Relaxed structures from a DFT study of the reaction Zr* + 2 BBr3(g) → [2 B in Zr's place, with 2 Br adsorbed]* + ZrBr4(g) at a top Zr atom (originally bonded to 6 O) on bare monoclinic ZrO2(-111)

They can include metastable forms and reference structures, such as a clean host or a free molecule. Learned potentials proposed many of the starting structures, and made any amorphous part.

A slab (B2Br2O72Zr35), relaxed in r2SCAN+rVV10 with the first 36 atoms held:
111
Lattice="11.9703 0 0 -4.9808 11.1149 0 0 0 27.5" pbc="T T F"
O 8.003 3.232 6
O 2.352 6.937 6
O -3.298 10.642 6
O 10.682 0.442 6.446
O 5.031 4.147 6.446
O -0.619 7.852 6.446
O 4.436 0.532 6.537
O -1.214 4.237 6.537
O 5.106 7.942 6.537
O 8.232 0.659 6.926
Zr 9.528 2.347 6.899
O 2.582 4.364 6.926
Zr 3.877 6.052 6.899
O -3.069 8.069 6.926
Zr -1.773 9.757 6.899
O 1.8 2.027 7.142
O 8.12 5.732 7.142
O 2.47 9.437 7.142
Zr 3.832 2.599 7.155
Zr -1.819 6.304 7.155
Zr 4.501 10.009 7.155
Zr 6.307 0.128 7.431
Zr 0.589 0.353 7.428
Zr 0.657 3.833 7.431
Zr 6.909 4.058 7.428
Zr 6.976 7.538 7.431
Zr 1.258 7.763 7.428
O 5.876 2.143 7.948
O 0.226 5.848 7.948
O 6.546 9.553 7.948
O -0.562 2.257 8.149
O 5.758 5.962 8.149
O 0.108 9.667 8.149
O 8.593 3.098 8.498
O 2.943 6.803 8.498
O -2.708 10.508 8.498
O 3.772 2.995 9.129
O -1.874 6.662 9.139
O 4.435 10.341 9.137
O 6.692 0.215 9.509
O 1.044 3.919 9.514
O 7.373 7.614 9.519
O 0.264 0.31 9.714
O 6.563 4.015 9.75
O 0.918 7.727 9.732
Zr 5.551 2.078 10.047
Zr 6.205 9.47 10.033
O 4.242 0.476 10.129
Zr -0.1 5.783 10.057
O -1.37 4.157 10.246
O 4.931 7.873 10.207
Zr -0.318 2.283 10.282
Zr 6.064 5.997 10.346
Zr 0.406 9.705 10.298
O 9.714 1.699 10.475
Zr 8.617 3.582 10.531
Zr 2.965 7.327 10.526
Zr -2.665 11.007 10.457
O 4.112 5.43 10.639
Zr 2.785 3.891 10.742
O -1.552 9.14 10.655
Zr 8.427 0.146 10.768
Zr -2.861 7.513 10.764
O 1.752 1.916 11.081
O 8.159 5.572 11.116
O 2.474 9.312 11.077
O 7.311 1.984 11.283
O 1.658 5.71 11.305
O -3.996 9.418 11.293
O 4.431 2.859 11.632
O -1.102 6.634 11.645
O 5.277 10.394 11.633
O 6.165 6.607 12.33
O 0.461 10.371 12.27
O -0.44 2.392 12.384
O 2.602 0.013 12.589
O 9.239 3.457 12.663
O 3.357 7.357 12.66
O 8.1 0.083 12.873
O 2.316 3.801 12.903
O -3.141 7.515 12.883
O 6.593 3.925 13.084
O 0.904 7.703 13.145
Zr 1.55 1.764 13.163
B 10.43 2.748 13.322
Zr 2.18 9.306 13.386
Zr -3.581 9.521 13.359
Zr 7.73 2.111 13.477
Zr 7.783 5.553 13.453
Zr 2.151 5.86 13.464
Zr -1.036 7.32 13.549
Zr 4.578 3.331 13.557
Zr 5.297 10.698 13.589
O 0.385 0.232 13.897
O 5.788 1.621 13.906
O 9.805 1.567 13.917
O 6.53 8.954 13.866
Zr -0.447 11.055 13.884
O 4.135 5.276 13.98
Zr 5.147 7.292 13.951
O -1.685 9.203 14.228
O 3.282 1.786 14.304
O -2.109 5.646 14.316
O 0.174 5.652 14.34
O 4.099 9.242 14.273
O -0.891 3.53 14.356
B -0.962 4.859 14.39
O 6.702 6.361 14.825
O 1.014 10.087 14.78
Br 7.895 3.36 15.819
Br 2.69 7.083 15.847

A slab (B2Br2O72Zr35), relaxed in r2SCAN+rVV10 with the first 36 atoms held:
111
Lattice="11.9703 0 0 -4.9808 11.1149 0 0 0 27.5" pbc="T T F"
O 8.003 3.232 6
O 2.352 6.937 6
O -3.298 10.642 6
O 10.682 0.442 6.446
O 5.031 4.147 6.446
O -0.619 7.852 6.446
O 4.436 0.532 6.537
O -1.214 4.237 6.537
O 5.106 7.942 6.537
O 8.232 0.659 6.926
Zr 9.528 2.347 6.899
O 2.582 4.364 6.926
Zr 3.877 6.052 6.899
O -3.069 8.069 6.926
Zr -1.773 9.757 6.899
O 1.8 2.027 7.142
O 8.12 5.732 7.142
O 2.47 9.437 7.142
Zr 3.832 2.599 7.155
Zr -1.819 6.304 7.155
Zr 4.501 10.009 7.155
Zr 6.307 0.128 7.431
Zr 0.589 0.353 7.428
Zr 0.657 3.833 7.431
Zr 6.909 4.058 7.428
Zr 6.976 7.538 7.431
Zr 1.258 7.763 7.428
O 5.876 2.143 7.948
O 0.226 5.848 7.948
O 6.546 9.553 7.948
O -0.562 2.257 8.149
O 5.758 5.962 8.149
O 0.108 9.667 8.149
O 8.593 3.098 8.498
O 2.943 6.803 8.498
O -2.708 10.508 8.498
O 3.763 2.989 9.127
O -1.869 6.657 9.132
O 4.446 10.379 9.14
O 6.697 0.203 9.508
O 1.038 3.913 9.515
O 7.366 7.638 9.505
O 0.255 0.321 9.715
O 0.924 7.724 9.741
O 6.548 4.015 9.758
Zr 6.203 9.478 10.026
O 4.249 0.472 10.141
Zr 5.551 2.075 10.051
Zr -0.095 5.778 10.059
O 4.922 7.882 10.189
Zr -0.321 2.293 10.288
O -1.368 4.154 10.282
Zr 6.051 6.01 10.312
Zr 0.418 9.706 10.3
Zr -2.66 11.006 10.449
Zr 2.964 7.322 10.533
O 9.741 1.722 10.59
Zr 8.596 3.599 10.565
O 4.104 5.432 10.628
O -1.547 9.141 10.628
Zr 2.793 3.885 10.745
Zr -2.856 7.534 10.734
Zr 8.424 0.15 10.792
O 8.123 5.618 11.046
O 1.747 1.905 11.08
O 2.495 9.314 11.082
O 7.292 1.97 11.267
O 1.653 5.691 11.311
O -3.991 9.429 11.287
O 4.428 2.865 11.633
O -1.109 6.634 11.632
O 5.276 10.369 11.64
O 6.147 6.585 12.311
O 0.472 10.312 12.278
O -0.322 2.506 12.517
O -2.331 11.1 12.58
O 8.884 3.664 12.658
O 3.351 7.34 12.659
O -3.138 7.505 12.848
O 8.129 0.085 12.905
O 2.352 3.773 12.918
Zr 1.643 1.718 13.171
O 0.899 7.681 13.165
O 6.478 3.933 13.256
Zr 7.792 5.527 13.331
Zr 2.191 9.281 13.395
Zr -3.568 9.5 13.355
Zr 7.724 2.155 13.496
Zr 2.152 5.849 13.47
Zr -1.043 7.291 13.539
B 10.75 2.577 13.577
Zr 4.55 3.317 13.584
Zr 5.299 10.63 13.592
O 5.761 1.58 13.801
O 0.402 0.223 13.869
O 9.888 1.552 13.856
O 6.545 8.932 13.866
Zr -0.418 11.028 13.896
O 4.11 5.282 14.022
Zr 5.171 7.224 13.971
O -1.688 9.164 14.23
O -2.131 5.634 14.348
O 0.154 5.567 14.264
O 4.107 9.19 14.288
O 3.287 1.74 14.366
B -1.001 4.841 14.427
O -0.988 3.499 14.572
O 6.735 6.312 14.79
O 1.034 10.064 14.793
Br 2.598 7.067 15.863
Br 7.834 2.886 15.989

A slab (B2Br2O72Zr35), relaxed in r2SCAN+rVV10 with the first 36 atoms held:
111
Lattice="11.9703 0 0 -4.9808 11.1149 0 0 0 27.5" pbc="T T F"
O 8.003 3.232 6
O 2.352 6.937 6
O -3.298 10.642 6
O 10.682 0.442 6.446
O 5.031 4.147 6.446
O -0.619 7.852 6.446
O 4.436 0.532 6.537
O -1.214 4.237 6.537
O 5.106 7.942 6.537
O 8.232 0.659 6.926
Zr 9.528 2.347 6.899
O 2.582 4.364 6.926
Zr 3.877 6.052 6.899
O -3.069 8.069 6.926
Zr -1.773 9.757 6.899
O 1.8 2.027 7.142
O 8.12 5.732 7.142
O 2.47 9.437 7.142
Zr 3.832 2.599 7.155
Zr -1.819 6.304 7.155
Zr 4.501 10.009 7.155
Zr 6.307 0.128 7.431
Zr 0.589 0.353 7.428
Zr 0.657 3.833 7.431
Zr 6.909 4.058 7.428
Zr 6.976 7.538 7.431
Zr 1.258 7.763 7.428
O 5.876 2.143 7.948
O 0.226 5.848 7.948
O 6.546 9.553 7.948
O -0.562 2.257 8.149
O 5.758 5.962 8.149
O 0.108 9.667 8.149
O 8.593 3.098 8.498
O 2.943 6.803 8.498
O -2.708 10.508 8.498
O 3.762 2.989 9.127
O -1.87 6.657 9.132
O 4.446 10.379 9.14
O 6.697 0.203 9.508
O 1.038 3.913 9.515
O 7.366 7.638 9.505
O 0.255 0.321 9.715
O 0.924 7.724 9.741
O 6.548 4.015 9.758
Zr 6.203 9.477 10.027
O 4.249 0.472 10.141
Zr 5.551 2.075 10.051
Zr -0.095 5.778 10.059
O 4.922 7.882 10.189
Zr -0.321 2.293 10.289
O -1.368 4.154 10.282
Zr 6.051 6.01 10.312
Zr 0.418 9.706 10.3
Zr -2.66 11.006 10.449
Zr 2.964 7.322 10.533
O 9.741 1.722 10.59
Zr 8.596 3.599 10.565
O 4.104 5.432 10.627
O -1.547 9.141 10.627
Zr 2.793 3.885 10.745
Zr -2.856 7.534 10.734
Zr 8.424 0.149 10.792
O 8.123 5.618 11.046
O 1.747 1.905 11.081
O 2.495 9.314 11.082
O 7.292 1.97 11.267
O 1.653 5.691 11.311
O -3.991 9.429 11.287
O 4.429 2.866 11.633
O -1.109 6.634 11.632
O 5.276 10.369 11.64
O 6.146 6.585 12.311
O 0.471 10.31 12.278
O -0.322 2.506 12.518
O -2.331 11.1 12.581
O 8.884 3.663 12.658
O 3.351 7.34 12.658
O -3.138 7.505 12.847
O 8.129 0.084 12.904
O 2.353 3.772 12.919
Zr 1.642 1.718 13.171
O 0.899 7.68 13.166
O 6.478 3.933 13.258
Zr 7.791 5.527 13.331
Zr 2.191 9.28 13.394
Zr -3.568 9.5 13.355
Zr 7.724 2.154 13.496
Zr 2.151 5.849 13.47
Zr -1.044 7.29 13.539
B 10.75 2.577 13.577
Zr 4.549 3.317 13.584
Zr 5.299 10.63 13.592
O 5.761 1.58 13.799
O 0.401 0.223 13.869
O 9.888 1.551 13.856
O 6.546 8.931 13.866
Zr -0.417 11.028 13.896
O 4.11 5.282 14.022
Zr 5.171 7.223 13.971
O -1.688 9.164 14.23
O -2.131 5.633 14.348
O 0.153 5.566 14.264
O 4.107 9.19 14.287
O 3.288 1.74 14.366
B -1.001 4.84 14.427
O -0.99 3.499 14.573
O 6.735 6.312 14.79
O 1.035 10.065 14.793
Br 2.597 7.066 15.863
Br 7.832 2.878 15.991
